Relaxed structures: Im-3m Fe(110) on Fm-3m SrO(100)

9 cells of Fe(110) on 4 of SrO(100), with [1-1-1] along [011]; the film is strained by +4.1% and −1.8% in the plane and −1.3% along its normal. The learned potential PET-MAD placed the film on the substrate, for up to three pairs of terminations. DFT then relaxed up to 6 Å on each side of the interface, with the rest of the substrate held and the rest of the film rigid, and the same atoms of each slab alone.

The interface (Fe54O28Sr28), relaxed in r2SCAN+rVV10:
110
Lattice="7.2816 0 0 0 7.2816 0 0 0 43.2" pbc="T T F"
Sr 0 0 7.308
Sr 3.64 0 7.308
Sr 0 3.641 7.308
Sr 3.64 3.641 7.308
O 1.819 1.816 7.378
O 5.46 1.816 7.378
O 1.819 5.457 7.378
O 5.46 5.457 7.378
O 3.639 0.001 9.859
O 7.28 0.001 9.859
Sr 1.821 1.822 9.858
Sr 5.462 1.822 9.858
O 3.639 3.642 9.859
O 7.28 3.642 9.859
Sr 1.821 5.463 9.858
Sr 5.462 5.463 9.858
Sr 0 0 12.439
Sr 3.641 0 12.439
O 1.82 1.82 12.439
O 5.461 1.82 12.439
Sr 0 3.641 12.439
Sr 3.641 3.641 12.439
O 1.82 5.461 12.439
O 5.461 5.461 12.439
O 0 0 15.013
O 3.641 0 15.013
Sr 1.82 1.82 15.013
Sr 5.461 1.82 15.013
O 0 3.641 15.013
O 3.641 3.641 15.013
Sr 1.82 5.461 15.013
Sr 5.461 5.461 15.013
Sr 0 0 17.588
Sr 3.641 0 17.588
O 1.82 1.82 17.588
O 5.461 1.82 17.588
Sr 0 3.641 17.588
Sr 3.641 3.641 17.588
O 1.82 5.461 17.588
O 5.461 5.461 17.588
Sr 1.815 1.799 20.116
Sr 1.82 5.478 20.118
O 3.696 0.002 20.185
Sr 5.467 1.82 20.193
O 3.671 3.63 20.164
O 7.246 3.646 20.165
Sr 5.453 5.457 20.184
O 7.223 7.274 20.185
O 1.8 1.789 22.483
O 1.831 5.484 22.484
Sr 3.5 3.611 22.725
Sr 0.131 3.666 22.737
Sr 0.093 0.002 22.83
Sr 3.55 7.276 22.831
O 5.506 1.917 23.003
O 5.402 5.35 23.006
Fe 5.588 2.131 24.923
Fe 5.315 5.135 24.918
Fe 0.792 2.333 25.764
Fe 3.257 2.343 25.793
Fe 0.357 4.886 25.808
Fe 2.83 4.901 25.76
Fe 1.804 7.257 25.828
Fe 4.241 7.255 25.843
Fe 6.646 7.273 25.837
Fe 5.073 1.283 27.641
Fe 6.651 3.543 27.593
Fe 4.252 3.694 27.579
Fe 5.822 5.951 27.633
Fe 1.81 3.619 27.694
Fe 0.201 1.166 27.761
Fe 2.625 1.195 27.759
Fe 0.989 6.043 27.764
Fe 3.411 6.07 27.761
Fe 1.002 2.405 29.723
Fe 3.441 2.432 29.7
Fe 5.856 2.409 29.688
Fe 0.174 4.803 29.704
Fe 2.612 4.83 29.722
Fe 5.039 4.825 29.685
Fe 6.649 7.237 29.718
Fe 1.807 7.26 29.748
Fe 4.245 7.278 29.718
Fe 0.188 1.19 31.704
Fe 2.615 1.19 31.704
Fe 5.042 1.19 31.704
Fe 1.806 3.617 31.704
Fe 4.233 3.617 31.704
Fe 6.66 3.617 31.704
Fe 0.997 6.044 31.704
Fe 3.424 6.044 31.704
Fe 5.851 6.044 31.704
Fe 0.997 2.404 33.697
Fe 3.424 2.404 33.697
Fe 5.851 2.404 33.697
Fe 0.188 4.831 33.697
Fe 2.615 4.831 33.697
Fe 5.042 4.831 33.697
Fe 1.806 7.258 33.697
Fe 4.233 7.258 33.697
Fe 6.66 7.258 33.697
Fe 0.188 1.19 35.69
Fe 2.615 1.19 35.69
Fe 5.042 1.19 35.69
Fe 1.806 3.617 35.69
Fe 4.233 3.617 35.69
Fe 6.66 3.617 35.69
Fe 0.997 6.044 35.69
Fe 3.424 6.044 35.69
Fe 5.851 6.044 35.69

The strained slab of Im-3m Fe(110) alone (Fe54), relaxed in r2SCAN+rVV10:
54
Lattice="7.2816 0 0 0 7.2816 0 0 0 23.04" pbc="T T F"
Fe 0.939 2.35 6.542
Fe 3.366 2.35 6.542
Fe 5.793 2.35 6.542
Fe 0.13 4.777 6.542
Fe 2.557 4.777 6.542
Fe 4.984 4.777 6.542
Fe 1.748 7.205 6.542
Fe 4.175 7.205 6.542
Fe 6.602 7.205 6.542
Fe 0.13 1.137 8.516
Fe 2.557 1.137 8.516
Fe 4.984 1.137 8.516
Fe 1.748 3.564 8.516
Fe 4.175 3.564 8.516
Fe 6.602 3.564 8.516
Fe 0.939 5.991 8.516
Fe 3.366 5.991 8.516
Fe 5.793 5.991 8.516
Fe 0.939 2.35 10.52
Fe 3.366 2.35 10.52
Fe 5.793 2.35 10.52
Fe 0.13 4.777 10.52
Fe 2.557 4.777 10.52
Fe 4.984 4.777 10.52
Fe 1.748 7.205 10.52
Fe 4.175 7.205 10.52
Fe 6.602 7.205 10.52
Fe 0.13 1.137 12.517
Fe 2.557 1.137 12.517
Fe 4.984 1.137 12.517
Fe 1.748 3.564 12.517
Fe 4.175 3.564 12.517
Fe 6.602 3.564 12.517
Fe 0.939 5.991 12.517
Fe 3.366 5.991 12.517
Fe 5.793 5.991 12.517
Fe 0.939 2.35 14.51
Fe 3.366 2.35 14.51
Fe 5.793 2.35 14.51
Fe 0.13 4.777 14.51
Fe 2.557 4.777 14.51
Fe 4.984 4.777 14.51
Fe 1.748 7.205 14.51
Fe 4.175 7.205 14.51
Fe 6.602 7.205 14.51
Fe 0.13 1.137 16.503
Fe 2.557 1.137 16.503
Fe 4.984 1.137 16.503
Fe 1.748 3.564 16.503
Fe 4.175 3.564 16.503
Fe 6.602 3.564 16.503
Fe 0.939 5.991 16.503
Fe 3.366 5.991 16.503
Fe 5.793 5.991 16.503
